Relaxed structures: Sc3Mg on amorphous ZrO2

The learned potential PET-MAD made the oxide and the electrode by melting and quenching. DFT then relaxed the atoms toward forces of 0.1 eV/Å.

A periodic stack of oxide and electrode (Mg12O84Sc37Zr42), relaxed in r2SCAN:
175
Lattice="10.5 0 0 0 10.5 0 0 0 24.8458" pbc="T T T"
Zr 9.708 9.093 0.086
Zr 3.082 2.474 0.21
Zr 2.997 9.331 0.192
Zr 0.657 5.627 0.288
O 7.998 7.938 0.269
Zr 6.387 0.634 0.886
Zr 9.702 2.158 0.856
O 4.322 8.011 0.971
O 4.998 2.341 1.098
O 10.34 7.354 1.133
O 10.22 0.17 1.276
O 7.667 2.397 1.321
O 10.481 4.023 1.416
Zr 6.304 7.519 1.406
O 3.071 0.615 1.587
Zr 6.366 4.003 1.599
O 4.818 5.671 1.68
O 1.761 8.954 1.791
O 6.855 9.392 1.926
O 7.441 5.776 2.042
O 2.656 3.106 2.155
O 1.807 5.808 2.233
Zr 1.33 0.303 2.674
O 5.541 0.649 2.891
O 0.002 2.035 2.926
Zr 0.683 7.592 3.036
Zr 4.123 2.001 3.24
Zr 1.135 3.97 3.232
O 5.357 3.723 3.38
Zr 3.772 6.085 3.519
O 5.802 7.543 3.512
O 9.105 7.801 3.753
O 8.054 3.749 3.883
Zr 8.413 5.893 3.853
O 0.518 9.534 3.933
Zr 6.413 9.625 3.944
O 10.43 5.607 4.002
O 8.197 0.276 4.112
O 2.414 7.504 4.134
O 2.442 1.27 4.24
O 2.787 4.55 4.516
Zr 9.103 2.052 4.555
O 5.117 1.914 5.194
O 0.404 3.246 5.164
Zr 6.348 3.605 5.265
O 4.681 9.332 5.277
Zr 9.405 9.283 5.332
O 7.19 5.74 5.488
Zr 5.605 7.284 5.696
O 7.299 8.778 5.653
O 10.039 0.802 5.973
Mg 0.264 5.13 6.034
Sc 1.467 1.659 6.073
O 7.87 2.464 6.177
Zr 2.641 8.052 6.15
O 0.516 8.247 6.161
Zr 3.617 4.829 6.479
Zr 4.441 0.491 6.569
O 1.891 6.024 6.794
O 2.5 10.263 6.75
O 3.043 2.642 6.929
O 5.558 4.108 7.102
O 4.224 6.811 7.166
Sc 7.896 5.977 7.458
Sc 8.768 1.268 7.618
Sc 7.352 9.001 7.707
Sc 10.381 7.668 7.953
Sc 2.183 10.014 8.735
Sc 4.855 7.693 8.832
Sc 2.997 2.597 8.943
Sc 6.287 3.642 8.892
Mg 2.065 5.918 8.883
Sc 9.839 4.192 9.032
Mg 5.457 0.376 9.489
Sc 0.138 1.321 10.302
Mg 8.821 9.057 10.349
Sc 7.371 6.361 10.469
Mg 4.287 5.397 10.813
Mg 2.663 8.104 11.032
Sc 10.427 6.517 11.15
Sc 1.526 3.911 11.345
Sc 8.658 3.743 11.631
Sc 3.025 0.72 11.73
Mg 5.432 2.798 11.758
Mg 7.767 0.707 11.945
Sc 5.51 8.631 12.001
Mg 0.38 9.401 12.578
Mg 2.585 6.304 13.323
Sc 5.972 5.524 13.364
Sc 8.488 7.566 13.356
Sc 0.377 1.855 13.479
Sc 3.25 3.349 13.921
Sc 10.333 4.894 14.03
Sc 5.255 0.792 14.183
Sc 7.585 2.895 14.298
Sc 2.956 9.277 14.301
Mg 8.252 10.454 14.851
Sc 6.01 8.212 15.046
Sc 0.424 7.39 15.712
Mg 0.326 10.346 15.936
Sc 8.013 5.678 16.029
Sc 3.954 6.423 16.034
Sc 5.273 3.822 16.217
Sc 2.601 1.604 16.418
Sc 9.905 2.82 16.386
Sc 1.905 4.587 16.532
Sc 6.472 1.119 17.094
Sc 3.941 8.986 17.29
O 9.78 7.452 17.443
Sc 8.142 8.669 17.409
O 6.017 3.006 17.935
O 4.197 5.037 17.947
O 7.837 5.342 18.191
O 4.897 10.458 18.333
O 3.061 1.938 18.446
O 9.778 2.87 18.514
Zr 5.987 6.457 18.461
Sc 9.496 0.74 18.558
O 1.369 4.883 18.55
Zr 10.039 5.778 18.662
Zr 0.612 8.656 18.821
O 6.755 8.254 18.917
O 7.54 1.364 19.086
Zr 2.843 6.431 19.141
O 2.769 8.681 19.125
Zr 1.277 2.795 19.176
Zr 4.573 3.198 19.342
O 0.955 0.712 19.431
Zr 7.867 3.425 19.389
O 9.019 9.428 19.364
Zr 3.17 0.155 19.642
Zr 6.49 10.171 19.675
O 4.777 6.772 20.126
O 2.894 3.885 20.301
O 9.453 4.832 20.382
O 4.847 1.469 20.463
O 6.073 4.025 20.454
O 0.644 8.7 21.003
O 4.91 9.535 21.102
O 2.345 6.398 21.21
O 8.494 2.641 21.252
Zr 9.037 8.88 21.334
O 2.632 0.562 21.542
O 7.465 10.287 21.5
O 7.265 7.691 21.825
Zr 5.109 7.629 21.905
O 0.917 2.969 21.959
Zr 2.468 4.469 22.216
O 9.878 0.127 22.339
Zr 9.567 4.186 22.36
Zr 4.556 0.709 22.513
O 7.553 4.906 22.48
Zr 1.447 7.647 22.529
Zr 5.791 3.939 22.618
O 4.346 5.504 22.611
Zr 8.148 1.242 22.704
Zr 1.147 1.002 22.834
O 3.829 2.856 22.915
O 0.789 5.5 22.898
O 6.231 1.944 22.995
O 3.486 8.331 22.994
O 9.679 7.861 23.097
Zr 7.901 6.676 23.519
O 9.263 2.652 23.744
O 3.017 0.672 23.907
O 1.109 9.454 23.921
O 5.868 7.018 24.044
O 9.289 5.349 24.217
O 5.257 10.29 24.334
O 2.605 4.487 24.532
O 2.14 7.035 24.547
O 8.176 0.231 24.591
O 5.839 4.442 24.57
O 1.083 1.994 24.676
Zr 4.025 6.141 24.688

A periodic stack of oxide and electrode (Mg12O84Sc37Zr42), relaxed in r2SCAN:
175
Lattice="10.5 0 0 0 10.5 0 0 0 25.3067" pbc="T T T"
O 2.933 9.232 0.175
O 5.673 10.128 0.247
Zr 6.889 5.976 0.354
Zr 6.961 1.26 0.586
Zr 1.834 3.475 0.637
O 2.836 1.634 0.752
Zr 9.264 3.668 1.166
O 0.454 5.098 1.316
O 2.972 6.999 1.435
Zr 8.992 9.266 1.458
O 0.076 7.695 1.632
O 5.515 1.668 1.991
O 5.783 5.507 2.013
O 8.466 5.527 2.012
Zr 1.955 8.949 2.016
O 0.294 2.606 2.058
O 7.978 0.424 2.237
O 3.236 3.913 2.161
O 0.274 10.17 2.264
O 7.633 3.095 2.351
O 7.946 8.13 2.636
Zr 3.702 1.945 2.816
Zr 3.872 5.829 2.882
O 3.079 10.453 2.957
Zr 10.392 6.119 3.08
Zr 7.134 4.841 3.516
Zr 0.289 1.232 3.601
Zr 6.894 1.398 3.794
O 4.881 7.44 3.806
O 1.818 5.582 3.926
O 2.237 8.255 3.88
O 5.861 10.062 3.87
O 1.975 2.273 4.313
O 9.355 4.874 4.348
O 9.027 1.683 4.359
O 4.892 2.026 4.405
Zr 7.059 8.539 4.382
O 4.995 4.866 4.475
Zr 3.996 9.248 4.619
O 10.302 7.323 4.775
O 7.15 3.435 4.961
O 7.213 6.444 5.006
O 0.736 0.143 5.339
O 8.469 9.47 5.282
Zr 1.756 4.145 5.593
Zr 1.827 7.137 5.608
Zr 5.001 6.465 5.854
O 6.788 1.248 5.967
O 5.613 8.463 6.011
Zr 9.037 6.156 6.069
Zr 8.7 2.586 6.213
Zr 5.442 3.013 6.15
O 3.081 5.687 6.378
O 3.421 10.243 6.364
Zr 2.092 1.285 6.498
O 0.364 2.852 6.482
O 3.33 3.105 6.496
Zr 10.024 9.576 6.618
O 0.488 5.67 6.763
O 8.634 4.487 7.24
O 1.279 8.419 7.163
O 5.537 4.856 7.32
O 9.084 0.81 7.383
O 9.118 7.691 7.401
Mg 4.925 9.3 7.647
Sc 7.081 0.918 7.925
Sc 3.531 4.572 8.107
Sc 0.071 4.111 8.208
Sc 7.094 4.152 8.63
Sc 0.333 7.136 8.556
Sc 2.107 9.623 8.695
Mg 8.1 8.451 9.076
Sc 9.981 0.824 9.301
Mg 4.637 1.754 9.35
Mg 5.603 6.778 9.634
Mg 1.983 2.475 9.98
Sc 5.642 9.663 10.583
Sc 1.449 5.503 10.89
Sc 7.399 1.893 10.975
Sc 8.65 6.17 11.114
Sc 3.252 7.831 11.222
Sc 10.466 8.662 11.207
Mg 4.614 4.493 11.348
Sc 9.933 3.378 11.373
Mg 2.513 0.167 11.676
Sc 4.909 1.637 12.594
Sc 7.716 9.936 12.739
Sc 6.105 7.051 12.781
Sc 10.42 0.845 12.972
Mg 2.185 3.234 13.009
Sc 7.319 4.099 13.021
Sc 0.187 5.302 13.789
Mg 1.522 8.645 13.894
Sc 4.699 9.394 13.917
Sc 3.264 6.191 14.051
Sc 9.012 7.724 14.066
Sc 7.135 1.613 14.942
Sc 4.822 3.629 14.972
Sc 2.378 1.249 15.209
Sc 9.998 2.691 15.511
Sc 8.132 5.203 15.675
Mg 10.238 10.204 15.831
Mg 5.628 6.738 15.945
Sc 7.554 9.173 16.275
Mg 3.166 8.529 16.521
Sc 0.237 6.907 16.601
Sc 4.799 0.833 16.975
Sc 2.265 4.338 17.044
Sc 6.352 3.432 17.631
O 0.806 5.478 17.975
O 1.741 8.234 17.998
O 4.305 9.534 18.021
Zr 9.564 4.231 18.153
Sc 8.193 0.978 18.286
Sc 0.854 1.5 18.332
Sc 7.975 6.896 18.311
O 8.091 9.153 18.38
O 5.112 1.816 18.717
O 3.085 5.015 18.921
Sc 4.937 6.064 18.85
Zr 10.213 9.078 18.887
O 7.96 2.907 18.958
Zr 6.077 9.287 19.079
Zr 2.708 9.812 19.258
Zr 1.77 6.67 19.42
Zr 3.765 3.072 19.488
O 9.789 0.683 19.587
O 5.625 4.31 19.564
O 8.374 5.423 19.829
O 6.456 7.342 19.825
O 2.307 1.365 20.04
O 3.73 7.338 20.021
O 7.049 0.314 20.248
O 1.304 8.797 20.394
Zr 7.312 3.706 20.693
O 4.585 9.776 20.672
O 9.23 8.73 21.25
O 1.312 6.33 21.356
Zr 8.938 0.297 21.451
Zr 8.236 6.812 21.47
O 3.175 3.551 21.57
O 5.74 2.653 21.73
O 8.553 2.332 21.841
Zr 4.551 7.838 21.84
Zr 5.636 0.576 21.898
Zr 1.748 1.774 21.943
O 0.367 0.297 22.268
O 0.602 3.481 22.309
O 7.938 4.846 22.282
Zr 0.65 8.309 22.384
O 6.635 7.619 22.481
Zr 2.081 4.991 22.617
O 7.319 10.429 22.774
O 3.338 1.09 22.916
O 4.002 5.964 22.864
O 9.781 6.742 22.87
O 2.737 8.234 22.851
O 4.951 9.527 23.221
Zr 4.827 3.593 23.396
Zr 9.209 3.551 23.366
Zr 6.768 8.949 24.231
O 5.427 1.856 24.319
O 2.987 3.76 24.259
O 1.647 6.09 24.356
O 0.304 8.544 24.362
O 6.032 4.62 24.506
Zr 3.365 7.333 24.697
Zr 3.928 0.406 24.791
O 0.192 3.236 24.811
O 8.814 5.086 24.85
O 8.253 2.552 24.964
Zr 10.224 6.704 24.996
O 5.443 7.346 25.024
O 8.18 10.187 25.152
O 8.176 7.628 25.252

A periodic stack of oxide and electrode (Mg12O84Sc37Zr42), relaxed in r2SCAN:
175
Lattice="10.5 0 0 0 10.5 0 0 0 25.1117" pbc="T T T"
O 2.58 2.4 0.067
Zr 7.276 2.383 0.246
O 9.049 3.56 0.298
Zr 3.744 4.244 0.319
Zr 7.187 9.639 0.285
O 5.426 5.442 0.405
O 5.131 2.561 0.523
O 1.334 8.367 0.471
O 0.5 1.02 0.873
O 9.277 9.066 0.925
O 8.3 0.818 1.016
O 2.496 5.735 0.95
O 2.943 0.044 1.27
O 5.724 0.329 1.279
O 7.851 5.896 1.613
Zr 5.703 7.028 1.624
O 0.798 3.51 1.758
O 10.416 6.04 1.813
O 4.276 8.373 1.83
O 7.146 3.208 2.109
Zr 2.134 1.867 2.155
O 6.945 8.658 2.207
Zr 9.027 7.556 2.345
Zr 2.072 8.906 2.295
O 3.496 3.685 2.373
Zr 9.115 4.15 2.442
Zr 9.722 0.246 2.519
Zr 1.794 5.129 2.856
Zr 5.417 2.56 2.995
O 0.065 8.707 3.128
Zr 5.165 9.891 3.101
O 1.312 0.266 3.236
O 3.893 1.155 3.337
O 2.155 7.092 3.273
O 9.595 2.214 3.381
O 5.517 6.305 3.444
O 6.381 0.978 3.854
O 0.067 4.693 4.102
O 3.366 9.225 4.127
O 8.046 4.527 4.187
O 1.97 2.576 4.305
O 8.377 7.292 4.291
O 8.889 10.204 4.346
O 5.244 3.501 4.803
O 2.677 5.212 4.823
O 6.024 9.068 4.835
Zr 2.481 0.415 5.043
Zr 0.056 2.794 5.127
Zr 6.211 7.064 5.068
Zr 2.598 7.353 5.265
Zr 9.253 5.817 5.456
Zr 10.254 9.161 5.597
Zr 7.356 10.442 5.613
O 0.511 0.836 5.832
Zr 3.312 3.551 5.764
Zr 7.076 3.629 5.83
O 0.497 7.035 5.786
O 4.434 7.049 6.095
O 3.642 1.503 6.241
O 7.175 5.756 6.294
O 1.989 9.201 6.266
O 7.206 1.766 6.447
O 9.191 3.749 6.384
O 1.382 3.23 6.843
O 3.825 4.32 7.599
O 6.948 9.905 7.64
Sc 0.3 1.306 7.861
Sc 0.274 6.786 7.907
Mg 3.909 6.514 8.017
Mg 3.821 1.207 8.232
Mg 7.325 6.333 8.207
Sc 1.862 9.188 8.344
Sc 7.133 1.398 8.445
Sc 8.854 9.193 8.353
Sc 2.003 3.979 8.628
Mg 9.075 4 8.597
Sc 5.36 3.942 8.925
Sc 5.672 9.123 8.963
Sc 1.895 1.239 10.536
Sc 1.961 6.624 10.598
Sc 9.023 6.553 10.63
Mg 9.099 1.379 10.723
Sc 5.558 6.623 10.795
Sc 5.356 1.274 11.015
Sc 3.397 9.133 11.189
Sc 0.186 9.137 11.257
Mg 7.614 9.344 11.293
Mg 3.564 3.841 11.496
Sc 0.351 3.905 11.463
Sc 7.346 3.925 11.457
Sc 5.444 9.374 13.192
Sc 3.259 1.168 13.331
Sc 3.696 6.337 13.27
Sc 7.214 6.629 13.269
Sc 0.188 1.204 13.432
Sc 0.096 6.397 13.605
Sc 7.383 1.202 13.734
Sc 1.895 8.789 13.851
Mg 5.471 3.699 14.021
Mg 9.05 3.895 14.12
Sc 9.059 9.072 14.216
Mg 1.965 3.683 14.694
Sc 4.59 8.167 15.538
Sc 4.747 1.077 15.971
Sc 7.847 6.297 16.097
Mg 2.243 6.389 16.184
Sc 1.954 10.197 16.294
Mg 9.79 1.072 16.46
Sc 7.406 2.966 16.502
Sc 7.048 9.579 16.702
Sc 10.222 7.986 16.938
Sc 4.816 4.529 17.069
Sc 10.28 4.626 17.309
Sc 2.173 2.542 17.87
O 1.068 6.293 17.935
O 4.231 1.287 17.962
Sc 5.778 7.164 18.083
O 6.293 3.258 18.162
O 2.174 9.768 18.256
O 3.615 3.883 18.612
Zr 4.176 9.652 18.648
O 6.415 9.412 18.668
O 10.198 8.503 18.918
Zr 7.412 4.804 19.19
Zr 3.09 6.003 19.258
Zr 0.44 10.414 19.268
O 9.529 4.759 19.396
O 4.355 7.736 19.505
Zr 4.997 2.377 19.584
Zr 8.114 8.629 19.619
O 1.582 1.751 19.748
Zr 0.112 6.602 19.775
O 6.876 6.779 19.832
Zr 0.234 3.274 20.296
O 4.151 0.332 20.479
O 1.826 7.47 20.47
O 9.099 10.331 20.497
O 1.373 4.961 20.595
O 6.212 3.957 20.733
O 9.2 7.339 21.048
O 1.448 10.06 21.048
O 6.404 1.379 21.102
O 3.798 2.93 21.143
O 9.091 2.637 21.229
O 3.941 5.699 21.163
Zr 5.487 6.973 21.359
O 6.92 8.847 21.555
Zr 2.536 1.204 21.71
Zr 8.502 1.001 22.071
O 4.228 8.494 22.077
Zr 5.462 10.215 22.135
Zr 2.131 8.461 22.226
O 1.38 2.803 22.252
Zr 2.521 4.638 22.335
Zr 5.672 2.986 22.459
O 6.934 6.379 22.718
Zr 8.546 7.792 22.861
O 4.292 1.323 22.975
O 2.251 6.584 23.194
O 0.237 8.26 23.23
O 4.152 4.129 23.435
O 6.929 1.315 23.522
O 2.154 10.309 23.481
O 10.008 1.296 23.554
O 8.559 9.692 23.615
O 6.941 3.837 23.814
O 1.236 4.528 24.103
O 9.345 6.288 24.119
O 5.415 9.758 24.141
Zr 0.12 9.947 24.515
Zr 0.451 2.75 24.724
Zr 7.49 5.571 24.661
Zr 0.883 6.524 24.77
O 7.038 7.646 24.921
Zr 4.163 0.705 24.985

A periodic stack of oxide and electrode (Mg12O84Sc37Zr42), relaxed in r2SCAN:
175
Lattice="10.5 0 0 0 10.5 0 0 0 25.023" pbc="T T T"
O 5.931 4.208 0.043
O 2.165 6.122 0.044
Zr 7.08 8.974 0.009
Zr 7.588 5.527 0.072
O 7.891 0.349 0.168
O 8.513 3.375 0.281
Zr 4.235 6.006 0.348
Zr 6.782 2.219 0.371
O 10.307 1.641 0.999
O 8.305 7.54 1.09
O 3.835 7.97 1.103
O 0.504 4.106 1.269
O 10.253 9.464 1.316
O 2.553 0.003 1.518
O 5.183 1.81 1.631
O 3.463 4.511 1.636
O 0.38 6.98 1.844
O 6.119 9.339 1.918
O 5.587 6.359 2.008
O 8.062 4.988 2.063
Zr 9.299 3.285 2.34
Zr 1.617 5.44 2.341
Zr 0.87 0.519 2.428
O 7.609 2.038 2.395
Zr 3.99 2.88 2.832
Zr 9.376 8.16 2.837
Zr 4.702 7.976 2.981
Zr 6.613 0.376 3.186
O 2.232 1.941 3.314
Zr 6.744 5.528 3.469
O 3.006 6.957 3.526
O 8.376 9.892 3.494
O 10.138 1.859 3.683
O 10.463 4.53 3.663
O 5.245 4.153 3.919
O 0.443 9.686 3.938
O 2.527 4.422 4.058
O 7.926 7.096 4.094
O 5.13 1.597 4.292
O 10.408 7.145 4.387
O 5.431 9.413 4.435
O 7.827 4.207 4.73
O 5.428 6.771 4.656
Zr 1.112 3.07 4.804
Zr 9.443 0.284 5.187
O 7.47 1.192 5.302
Zr 3.772 5.562 5.261
Zr 9.3 5.742 5.341
Zr 1.222 8.328 5.427
Zr 6.365 2.958 5.484
Zr 4.45 0.305 5.866
O 2.805 9.601 5.896
Zr 6.622 8.063 5.963
O 0.352 1.629 6.132
O 0.148 4.32 6.237
O 2.433 6.851 6.22
O 8.176 9.408 6.297
O 5.15 4.323 6.502
O 7.672 6.287 6.669
O 5.426 1.711 7.137
Sc 1.623 0.401 7.209
Sc 7.263 0.547 7.399
Sc 1.279 5.621 7.448
O 5.476 9.593 7.368
Sc 9.98 2.896 7.631
Sc 3.77 3.167 7.628
Sc 3.635 8.147 7.555
Mg 9.685 8.858 7.618
Sc 5.863 5.677 7.852
Sc 8.685 6.127 8.547
Sc 4.548 0.533 9.07
Sc 6.276 8.538 9.159
Mg 9.557 0.623 9.675
Sc 7.49 3.269 9.698
Sc 1.507 8.987 9.805
Mg 1.85 2.114 9.902
Sc 3.251 5.663 10.041
Sc 0.119 4.561 10.32
Sc 8.905 8.158 10.774
Sc 6.281 5.997 10.965
Sc 6.812 0.348 11.407
Sc 4.812 3.034 11.396
Sc 4.194 8.494 11.403
Mg 2.963 0.686 12.21
Mg 9.4 2.411 12.164
Sc 1.226 6.955 12.154
Sc 8.734 5.581 12.449
Sc 10.424 9.838 12.627
Sc 2.103 4.145 12.661
Sc 7 8.174 13.252
Sc 4.583 5.994 13.675
Sc 6.857 3.552 13.963
Mg 5.257 0.088 14.183
Mg 2.553 8.924 14.338
Sc 0.961 1.616 14.394
Sc 8.305 0.72 14.51
Sc 3.818 2.855 14.649
Sc 10.066 4.331 14.697
Mg 9.764 7.543 14.682
Sc 2.03 5.987 15.379
Sc 7.177 6.089 16.098
Mg 7.361 9.107 16.318
Mg 10.484 9.758 16.431
Mg 3.075 0.507 16.648
Sc 6.023 1.913 16.771
Mg 4.636 4.739 16.819
Sc 9.252 2.74 17.026
Sc 1.863 3.137 17.098
Sc 4.468 8.039 17.137
Sc 9.758 5.951 17.486
O 7.581 2.303 18.17
O 0.299 2.474 18.341
O 7.809 6.001 18.293
O 0.453 9.733 18.342
O 2.65 1.299 18.569
O 5.33 1.256 18.7
O 5.24 4.334 18.787
O 3.157 7.868 18.757
O 5.676 9.177 18.772
O 2.485 4.226 18.981
Zr 7.286 0.377 19.091
Zr 7.359 4.124 19.097
O 0.388 6.242 19.127
Zr 6.843 7.535 19.266
Zr 1.179 8.113 19.325
Zr 3.98 2.789 19.518
Zr 4.038 10.188 19.531
Zr 0.692 0.863 19.552
Zr 3.84 5.961 19.566
Zr 0.467 4.188 19.705
O 8.134 9.069 19.683
O 9.146 1.119 20.055
O 2.145 9.884 20.372
O 8.912 4.129 20.51
O 5.54 6.597 20.662
O 1.349 2.332 20.871
O 6.553 3.232 20.93
O 4.056 1.305 20.992
O 6.863 0.469 21.121
O 2.647 6.989 21.117
O 0.114 8.839 21.138
O 3.865 4.092 21.246
O 8.306 7.081 21.372
O 4.576 9.191 21.419
O 0.662 5.048 21.582
Zr 8.279 2.137 21.716
Zr 8.643 9.143 21.695
Zr 9.189 5.471 22.173
Zr 2.053 8.807 22.214
Zr 5.296 7.537 22.501
Zr 5.296 0.423 22.551
Zr 2.485 2.058 22.557
Zr 5.533 3.872 22.646
O 9.126 0.448 22.665
O 9.445 3.329 22.85
Zr 2.222 5.681 22.803
O 6.745 9.003 22.856
O 7.271 5.071 22.997
O 0.849 7.143 23.015
O 3.047 0.068 23.057
O 6.804 2.053 23.28
O 4.375 2.311 23.348
O 4.36 5.566 23.287
O 3.522 7.935 23.494
O 1.892 3.785 23.576
O 0.867 1.463 23.739
O 9.097 8.699 23.936
O 1.234 9.257 24.241
O 9.521 5.748 24.27
Zr 9.958 0.087 24.518
Zr 0.107 3.221 24.487
O 6.118 7.073 24.514
O 5.222 10.157 24.5
Zr 0.095 7.518 24.903
Zr 3.306 9.582 24.984

A periodic stack of oxide and electrode (Mg12O84Sc37Zr42), relaxed in r2SCAN:
175
Lattice="10.5 0 0 0 10.5 0 0 0 24.6405" pbc="T T T"
Zr 2.264 7.965 0.093
Zr 2.486 2.681 0.223
Zr 7.932 3.035 0.502
Zr 10.106 10.374 0.497
Zr 10.177 5.592 0.775
O 3.74 4.136 0.877
O 6 9.691 0.997
O 1.081 1.378 1.071
O 4.033 6.636 1.085
O 1.392 6.519 1.244
O 3.727 1.363 1.318
O 1.17 3.974 1.355
O 3.281 9.125 1.403
O 6.389 1.777 1.509
O 6.423 4.435 1.535
O 6.58 7.141 1.482
O 9.002 1.432 1.744
O 8.605 9.219 1.677
O 9.098 4.2 1.965
Zr 2.74 5.321 2.314
O 9.424 6.715 2.286
Zr 4.887 8.064 2.385
O 0.601 9.755 2.386
Zr 7.28 0.093 2.531
Zr 2.42 0.25 2.463
Zr 0.01 2.622 2.608
Zr 7.602 5.97 2.898
Zr 5.79 3.105 3.11
Zr 9.818 8.477 3.448
O 4.246 4.495 3.6
O 3.387 7.026 3.566
O 1.671 1.8 3.661
O 5.869 9.518 3.674
O 1.647 4.439 3.845
O 7.005 1.657 3.95
O 5.907 6.89 3.864
O 4.432 1.891 4.12
O 7.058 4.383 4.119
O 3.144 9.744 4.066
O 0.706 7.115 4.168
O 8.458 9.919 4.241
O 8.29 7.328 4.387
O 9.735 2.059 4.5
Zr 3.063 3.203 5.021
Zr 2.216 8.139 5.098
Zr 4.578 6.059 5.249
O 0.621 9.524 5.25
Zr 4.584 0.128 5.269
Zr 0.53 5.394 5.429
Zr 6.821 8.276 5.44
Zr 8.2 1.086 5.508
Zr 0.783 1.194 5.714
O 4.622 8.307 5.861
O 2.837 1.212 5.976
O 4.825 4.125 6.023
O 9.131 5.081 6.028
O 2.61 6.123 5.953
O 1.196 3.379 6.087
O 6.544 10.373 6.181
Zr 7.173 4.35 6.287
O 6.353 6.339 6.426
O 9.564 0.414 6.914
O 7.452 2.432 6.978
Sc 0.068 8.982 7.21
Sc 9.393 5.993 7.887
Sc 2.061 6.533 7.922
Sc 4.387 8.705 7.901
Sc 2.938 0.855 7.979
Sc 6.268 0.936 7.979
Mg 4.42 3.781 7.986
Sc 1.171 3.558 8.087
Sc 6.394 6.309 8.572
Sc 10.153 1.022 8.805
Sc 7.9 3.566 9.213
Sc 8.463 8.624 9.772
Sc 1.62 8.975 10.074
Mg 4.788 0.065 10.423
Mg 2.706 4.968 10.534
Mg 0.055 6.343 10.538
Sc 5.332 3.307 10.829
Mg 4.384 7.374 10.768
Mg 7.584 1.092 10.91
Mg 2.377 1.751 10.911
Sc 10.398 3.445 11.179
Sc 7.61 5.735 11.673
Sc 10.242 0.177 11.89
Sc 6.554 8.909 12.348
Mg 9.642 7.906 12.782
Sc 2.048 6.919 12.885
Sc 3.188 9.923 12.851
Mg 3.067 3.739 13.191
Sc 8.229 2.913 13.324
Sc 5.473 1.318 13.422
Sc 4.901 6.247 13.695
Sc 0.862 1.893 13.951
Sc 10.351 5.027 14.108
Sc 7.507 7.139 14.692
Sc 0.961 9.403 14.672
Sc 8.571 10.372 14.701
Sc 5.263 9.219 15.218
Mg 5.255 3.747 15.386
Mg 2.777 7.414 15.968
Sc 3.165 1.007 16.089
Sc 8.099 4.452 16.249
Sc 2.272 4.141 16.293
Mg 6.798 1.463 16.378
Sc 9.861 7.481 16.509
Sc 10.149 2.491 16.562
Sc 5.701 6.47 17.181
Sc 0.401 10.22 17.709
O 3.647 7.267 17.881
O 2.465 0.545 17.958
O 0.533 6.792 17.966
Sc 7.263 9.382 18.124
O 9.028 3.87 18.233
O 2.363 4.531 18.335
O 9.383 8.827 18.279
O 10.4 1.516 18.521
Zr 3.463 9.241 18.502
Sc 5.342 2.971 18.57
O 6.983 7.217 18.72
Zr 1.873 2.343 18.849
Zr 0.309 4.91 18.784
O 5.277 5.061 18.844
O 6.512 1.042 18.866
Zr 8.383 2.006 19.05
O 5.4 9.16 19.101
Zr 7.587 5.199 19.22
O 1.462 9.245 19.421
Zr 3.536 5.894 19.46
O 3.806 2.319 19.65
Zr 10.483 7.787 19.665
O 6.95 3.345 19.927
O 9.29 6.144 20.162
O 1.567 6.456 20.368
O 0.611 3.778 20.503
O 7.494 9.623 20.452
Zr 5.608 0.123 20.635
Zr 6.486 7.702 20.633
O 4.465 7.154 20.809
O 3.626 9.985 20.792
O 8.976 1.341 21.028
O 3.285 4.569 21.039
O 1.723 1.554 21.075
O 6.865 5.681 21.258
O 10.417 8.893 21.438
O 5.436 1.976 21.549
Zr 1.651 10.103 21.526
Zr 3.506 2.679 21.692
O 8.732 3.899 21.837
Zr 8.855 10.001 22.023
Zr 6.649 3.549 22.076
Zr 1.759 5.418 22.108
Zr 10.317 2.61 22.16
O 7.931 7.962 22.327
Zr 8.597 5.922 22.539
Zr 4.361 8.422 22.46
O 0.1 0.555 22.949
O 5.603 10.034 22.936
O 1.812 3.439 23.008
O 4.885 4.165 23.016
O 2.607 9.34 23.118
O 0.051 5.607 23.212
O 2.848 6.686 23.18
O 3.632 1.607 23.481
O 5.669 7.279 23.632
O 6.82 2.102 23.678
O 7.304 4.733 23.786
O 8.347 10.074 23.965
O 9.634 2.949 24.109
Zr 5.319 0.894 24.46
O 8.685 6.754 24.465
Zr 7.335 8.297 24.502
O 0.448 8.725 24.535
Zr 5.314 5.37 24.595
